Relaxed surfaces of BSi2Li (P42/nmc)

Miller indices refer to the conventional cell with roughly a = 6.8 Å, c = 8.8 Å. A slab's termination, or an adsorbate's site, needn't be the most stable one. Unless it was free, the lattice is the bulk crystal's, which may come from another functional.

A (001) slab (16 B, 16 Li and 32 Si atoms), relaxed in PBEsol:
64
Lattice="6.7943 0 0 0 6.7943 0 0 0 30.338" pbc="T T F"
Li 3.397 1.832 6.96
Li 3.397 4.963 6.96
Si 1.204 0 7.561
Si 5.591 0 7.561
Si 1.228 3.397 7.593
Si 5.567 3.397 7.593
B 1.684 1.69 8.59
B 5.111 1.69 8.59
B 1.684 5.104 8.59
B 5.111 5.104 8.59
Si 0 1.247 9.645
Si 3.397 1.232 9.581
Si 0 5.547 9.645
Si 3.397 5.562 9.581
Li 1.706 3.397 10.123
Li 5.088 3.397 10.123
Li 1.659 0 11.409
Li 5.135 0 11.409
Si 3.397 2.145 11.841
Si 3.397 4.65 11.841
Si 0 2.172 11.976
Si 0 4.623 11.976
B 1.748 1.743 12.97
B 5.046 1.743 12.97
B 1.748 5.051 12.97
B 5.046 5.051 12.97
Si 2.165 0 13.967
Si 4.629 0 13.967
Si 2.14 3.397 14.095
Si 4.654 3.397 14.095
Li 0 1.678 14.511
Li 0 5.116 14.511
Li 3.397 1.719 15.827
Li 3.397 5.075 15.827
Si 1.257 0 16.243
Si 5.537 0 16.243
Si 1.232 3.397 16.37
Si 5.562 3.397 16.37
B 1.649 1.654 17.368
B 5.145 1.654 17.368
B 1.649 5.14 17.368
B 5.145 5.14 17.368
Si 3.397 1.226 18.362
Si 3.397 5.569 18.362
Si 0 1.253 18.497
Si 0 5.542 18.497
Li 1.738 3.397 18.929
Li 5.056 3.397 18.929
Li 1.691 0 20.215
Li 5.103 0 20.215
Si 3.397 2.15 20.693
Si 3.397 4.645 20.693
Si 0 2.165 20.757
Si 0 4.629 20.757
B 1.713 1.707 21.748
B 5.081 1.707 21.748
B 1.713 5.087 21.748
B 5.081 5.087 21.748
Si 2.17 0 22.745
Si 4.625 0 22.745
Si 2.193 3.397 22.777
Si 4.601 3.397 22.777
Li 0 1.566 23.378
Li 0 5.229 23.378

A (101) slab (16 B, 16 Li and 32 Si atoms), relaxed in PBEsol:
64
Lattice="6.7943 0 0 0 11.1246 0 0 0 24.0378" pbc="T T F"
Li 0 1.389 7.072
Li 1.812 4.78 7.396
Li 4.982 4.78 7.396
Si 1.135 9.868 7.539
Si 5.66 9.868 7.539
Si 3.397 6.889 7.663
Si 0 6.987 7.885
B 1.713 7.99 7.915
B 5.081 7.99 7.915
B 1.715 2.535 8.27
B 5.079 2.535 8.27
Si 2.179 0.604 8.622
Si 4.616 0.604 8.622
Li 3.397 9.224 8.837
Si 3.397 3.262 8.942
Si 0 3.144 8.997
Si 0 5.394 9.736
Si 3.397 5.55 9.735
Li 0 10.323 9.903
Si 1.248 7.913 9.961
Si 5.547 7.913 9.961
B 1.738 0.447 10.649
B 5.057 0.447 10.649
B 1.657 6.051 10.712
B 5.138 6.051 10.712
Si 0 1.48 10.972
Li 1.766 3.696 10.983
Li 5.029 3.696 10.983
Si 3.397 1.509 11.065
Si 2.171 9.714 11.359
Si 4.623 9.714 11.359
Li 3.397 7.235 11.701
Li 0 8.128 12.336
Si 1.226 5.648 12.678
Si 5.568 5.648 12.678
Si 0 2.729 12.973
Li 1.631 0.542 13.055
Li 5.163 0.542 13.055
Si 3.397 2.758 13.066
B 1.741 9.312 13.326
B 5.054 9.312 13.326
B 1.66 3.791 13.388
B 5.135 3.791 13.388
Li 3.397 5.04 14.135
Si 2.15 7.449 14.076
Si 4.645 7.449 14.076
Si 0 9.813 14.303
Si 3.397 9.969 14.302
Si 3.397 1.094 15.041
Si 0 0.976 15.096
Li 0 6.138 15.201
Si 1.219 3.634 15.415
Si 5.576 3.634 15.415
B 1.682 1.703 15.768
B 5.112 1.703 15.768
B 1.684 7.373 16.122
B 5.11 7.373 16.122
Si 3.397 8.376 16.153
Si 0 8.474 16.375
Si 2.262 5.495 16.499
Si 4.532 5.495 16.499
Li 1.585 10.583 16.642
Li 5.209 10.583 16.642
Li 3.397 2.849 16.966

A (201) slab (32 B, 32 Li and 64 Si atoms), relaxed in PBEsol:
128
Lattice="6.7943 0 0 0 18.8823 0 0 0 26.299" pbc="T T F"
Li 0 11.637 7.039
Li 0 2.013 7.103
Li 1.694 16.049 7.131
Li 5.1 16.049 7.131
B 1.708 13.133 7.848
B 5.087 13.133 7.848
Si 0 14.043 7.78
Si 3.397 14.075 7.775
Si 1.206 18.54 7.896
Si 5.588 18.54 7.896
B 1.727 3.517 8.039
B 5.068 3.517 8.039
Si 3.397 4.512 8.187
Si 1.128 9.407 8.238
Si 5.666 9.407 8.238
Si 0 4.405 8.293
Si 3.397 6.789 8.52
Si 0 6.709 8.635
Si 2.184 1.686 8.701
Si 4.61 1.686 8.701
Si 2.18 11.464 8.867
Si 4.615 11.464 8.867
B 1.687 7.638 9.05
B 5.107 7.638 9.05
Si 0 15.908 9.266
Si 3.397 15.977 9.276
B 1.656 17.051 9.26
B 5.138 17.051 9.26
Li 3.397 9.069 9.707
Li 3.397 18.471 9.72
Li 1.677 13.848 9.953
Li 5.117 13.848 9.953
Li 0 0.758 10.092
Li 1.8 5.518 10.194
Li 4.994 5.518 10.194
Li 0 10.402 10.371
Si 0 3.343 10.629
B 1.744 2.264 10.656
B 5.051 2.264 10.656
Si 3.397 3.424 10.682
B 1.747 11.748 10.906
B 5.047 11.748 10.906
Si 1.224 7.962 11.089
Si 5.57 7.962 11.089
Si 1.244 17.507 11.194
Si 5.551 17.507 11.194
Si 0 14.977 11.602
Si 3.397 15.096 11.609
Si 0 12.539 11.656
Si 3.397 12.647 11.666
Si 2.163 0.73 11.965
Si 4.631 0.73 11.965
Si 2.15 10.062 11.984
Si 4.644 10.062 11.984
Si 0 5.182 12.278
Si 3.397 5.292 12.336
B 1.648 6.379 12.345
B 5.146 6.379 12.345
B 1.657 15.87 12.35
B 5.137 15.87 12.35
Li 3.397 7.83 12.843
Li 1.668 3.081 12.868
Li 5.126 3.081 12.868
Li 3.397 17.28 12.953
Li 0 18.482 13.346
Li 1.729 13.798 13.431
Li 5.065 13.798 13.431
Li 0 9.05 13.456
B 1.74 1.01 13.949
B 5.054 1.01 13.949
B 1.749 10.501 13.954
B 5.045 10.501 13.954
Si 0 11.588 13.963
Si 3.397 11.698 14.021
Si 1.247 6.818 14.315
Si 5.547 6.818 14.315
Si 1.234 16.149 14.334
Si 5.56 16.149 14.334
Si 0 4.233 14.633
Si 3.397 4.341 14.643
Si 0 1.784 14.69
Si 3.397 1.903 14.697
Si 2.153 18.255 15.105
Si 4.641 18.255 15.105
Si 2.173 8.918 15.21
Si 4.621 8.918 15.21
B 1.65 5.131 15.393
B 5.144 5.131 15.393
Si 0 13.456 15.617
B 1.653 14.615 15.643
B 5.141 14.615 15.643
Si 3.397 13.536 15.67
Li 3.397 6.478 15.928
Li 1.597 11.361 16.105
Li 5.197 11.361 16.105
Li 3.397 16.122 16.207
Li 1.72 3.032 16.346
Li 5.075 3.032 16.346
Li 0 7.811 16.592
Li 0 17.291 16.579
Si 0 0.902 17.023
Si 3.397 0.972 17.033
B 1.741 18.711 17.039
B 5.053 18.711 17.039
B 1.71 9.242 17.249
B 5.084 9.242 17.249
Si 1.217 5.415 17.432
Si 5.577 5.415 17.432
Si 1.213 15.194 17.598
Si 5.581 15.194 17.598
Si 3.397 10.171 17.664
Si 0 10.09 17.779
Si 3.397 12.475 18.006
Si 2.269 7.473 18.061
Si 4.525 7.473 18.061
Si 0 12.368 18.112
B 1.671 13.362 18.26
B 5.124 13.362 18.26
Si 2.191 17.222 18.403
Si 4.603 17.222 18.403
Si 0 2.804 18.524
Si 3.397 2.837 18.519
B 1.69 3.746 18.451
B 5.105 3.746 18.451
Li 1.703 0.83 19.168
Li 5.091 0.83 19.168
Li 3.397 14.867 19.196
Li 3.397 5.243 19.26

A (201) slab (32 B, 32 Li and 64 Si atoms), relaxed in PBEsol:
128
Lattice="6.7943 0 0 0 18.8823 0 0 0 26.299" pbc="T T F"
Li 0 2.098 6.891
Li 0 11.542 7.03
Li 1.659 15.981 7.17
Li 5.136 15.981 7.17
Si 0 13.996 7.726
B 1.715 3.506 7.75
B 5.079 3.506 7.75
B 1.706 13.073 7.801
B 5.088 13.073 7.801
Si 3.397 14.024 7.751
Si 3.397 4.451 7.855
Si 1.15 18.599 8.114
Si 5.644 18.599 8.114
Si 0 4.334 8.209
Si 1.131 9.277 8.187
Si 5.664 9.277 8.187
Si 0 6.627 8.575
Si 3.397 6.638 8.599
Si 2.187 1.807 8.656
Si 4.607 1.807 8.656
Si 2.181 11.376 8.78
Si 4.613 11.376 8.78
B 1.685 7.536 9.093
B 5.11 7.536 9.093
B 1.662 16.992 9.25
B 5.133 16.992 9.25
Si 0 15.851 9.284
Si 3.397 15.932 9.274
Li 3.397 8.999 9.674
Li 3.397 18.5 9.687
Li 1.674 13.787 9.918
Li 5.12 13.787 9.918
Li 0 0.901 10.243
Li 1.754 5.373 10.19
Li 5.04 5.373 10.19
Li 0 10.318 10.303
B 1.742 2.337 10.652
B 5.053 2.337 10.652
Si 0 3.412 10.676
B 1.751 11.686 10.807
B 5.043 11.686 10.807
Si 3.397 3.432 10.897
Si 1.227 7.902 11.107
Si 5.567 7.902 11.107
Si 1.241 17.505 11.186
Si 5.553 17.505 11.186
Si 0 12.479 11.564
Si 3.397 12.598 11.578
Si 0 14.938 11.602
Si 3.397 15.069 11.595
Si 2.166 0.765 11.944
Si 4.628 0.765 11.944
Si 2.15 10.031 11.943
Si 4.645 10.031 11.943
Si 0 5.168 12.364
Si 3.397 5.27 12.443
B 1.651 6.356 12.399
B 5.144 6.356 12.399
B 1.651 15.854 12.353
B 5.143 15.854 12.353
Li 1.641 3.108 12.924
Li 5.153 3.108 12.924
Li 3.397 7.815 12.862
Li 3.397 17.271 12.942
Li 0 9.064 13.437
Li 1.756 13.772 13.375
Li 5.038 13.772 13.375
Li 0 18.491 13.357
B 1.746 1.026 13.946
B 5.048 1.026 13.946
B 1.747 10.523 13.9
B 5.048 10.523 13.9
Si 0 11.609 13.856
Si 3.397 11.712 13.935
Si 1.247 6.849 14.356
Si 5.547 6.849 14.356
Si 1.231 16.115 14.355
Si 5.563 16.115 14.355
Si 0 1.811 14.704
Si 3.397 1.942 14.697
Si 0 4.282 14.721
Si 3.397 4.401 14.735
Si 2.156 18.257 15.113
Si 4.638 18.257 15.113
Si 2.17 8.978 15.192
Si 4.625 8.978 15.192
Si 0 13.447 15.402
B 1.646 5.194 15.492
B 5.148 5.194 15.492
Si 3.397 13.468 15.623
B 1.656 14.543 15.647
B 5.139 14.543 15.647
Li 3.397 6.562 15.996
Li 1.643 11.506 16.109
Li 5.151 11.506 16.109
Li 3.397 15.979 16.056
Li 1.723 3.093 16.381
Li 5.071 3.093 16.381
Li 0 7.88 16.625
Li 0 17.262 16.612
Si 0 0.947 17.025
Si 3.397 1.028 17.015
B 1.735 18.77 17.049
B 5.059 18.77 17.049
B 1.712 9.343 17.206
B 5.082 9.343 17.206
Si 1.216 5.503 17.519
Si 5.579 5.503 17.519
Si 1.21 15.073 17.643
Si 5.585 15.073 17.643
Si 0 10.242 17.7
Si 3.397 10.252 17.724
Si 2.267 7.603 18.112
Si 4.528 7.603 18.112
Si 3.397 12.546 18.09
Si 2.247 17.163 18.185
Si 4.547 17.163 18.185
Si 0 12.429 18.444
Si 0 2.855 18.548
B 1.691 3.807 18.498
B 5.103 3.807 18.498
B 1.682 13.374 18.549
B 5.112 13.374 18.549
Si 3.397 2.884 18.573
Li 1.739 0.899 19.129
Li 5.056 0.899 19.129
Li 3.397 5.338 19.269
Li 3.397 14.782 19.408

A (100) slab (16 B, 16 Li and 32 Si atoms), relaxed in PBEsol with the first 24 atoms held:
64
Lattice="6.7943 0 0 0 8.8088 0 0 0 26.4187" pbc="T T F"
B 1.646 0 10.843
B 5.148 0 10.843
Li 3.397 1.532 10.919
Li 0 2.872 10.873
B 1.751 4.404 10.948
B 5.043 4.404 10.948
Si 3.397 5.541 11.345
Si 0 5.406 11.364
Si 1.23 1.001 12.594
Si 5.564 1.001 12.594
Si 2.148 3.267 12.594
Si 4.646 3.267 12.594
Li 1.721 7.276 12.594
Li 5.073 7.276 12.594
Si 0 5.406 13.824
Si 3.397 5.541 13.843
B 1.751 4.404 14.241
B 5.043 4.404 14.241
B 1.646 0 14.345
B 5.148 0 14.345
Li 3.397 1.532 14.27
Li 0 2.872 14.316
Si 0 7.672 14.742
Si 3.397 7.807 14.762
Si 0 5.384 7.253
Si 3.397 5.42 7.256
Li 0 2.861 7.364
Li 3.397 1.608 7.461
Si 0 7.702 7.45
B 1.71 4.529 7.594
B 5.084 4.529 7.594
Si 3.397 7.732 7.71
B 1.664 8.657 7.768
B 5.131 8.657 7.768
Si 1.231 1.169 9.217
Si 5.563 1.169 9.217
Si 2.163 3.397 9.189
Si 4.631 3.397 9.189
Li 1.652 6.096 9.274
Li 5.142 6.096 9.274
Si 3.397 7.82 10.401
Si 0 7.708 10.534
Si 1.23 1.127 16.009
Si 5.564 1.127 16.009
Si 2.182 3.411 16.062
Si 4.612 3.411 16.062
Li 1.674 5.904 16.07
Li 5.121 5.904 16.07
Si 0 7.612 17.205
Si 3.397 7.694 17.192
Li 3.397 1.365 17.571
Li 0 3.02 17.641
B 1.662 8.685 17.602
B 5.132 8.685 17.602
B 1.741 4.477 17.854
B 5.053 4.477 17.854
Si 0 5.466 18.246
Si 3.397 5.578 18.267
Si 1.133 1.054 19.162
Si 5.661 1.054 19.162
Si 2.277 3.088 19.233
Si 4.517 3.088 19.233
Li 1.671 7.125 19.441
Li 5.124 7.125 19.441
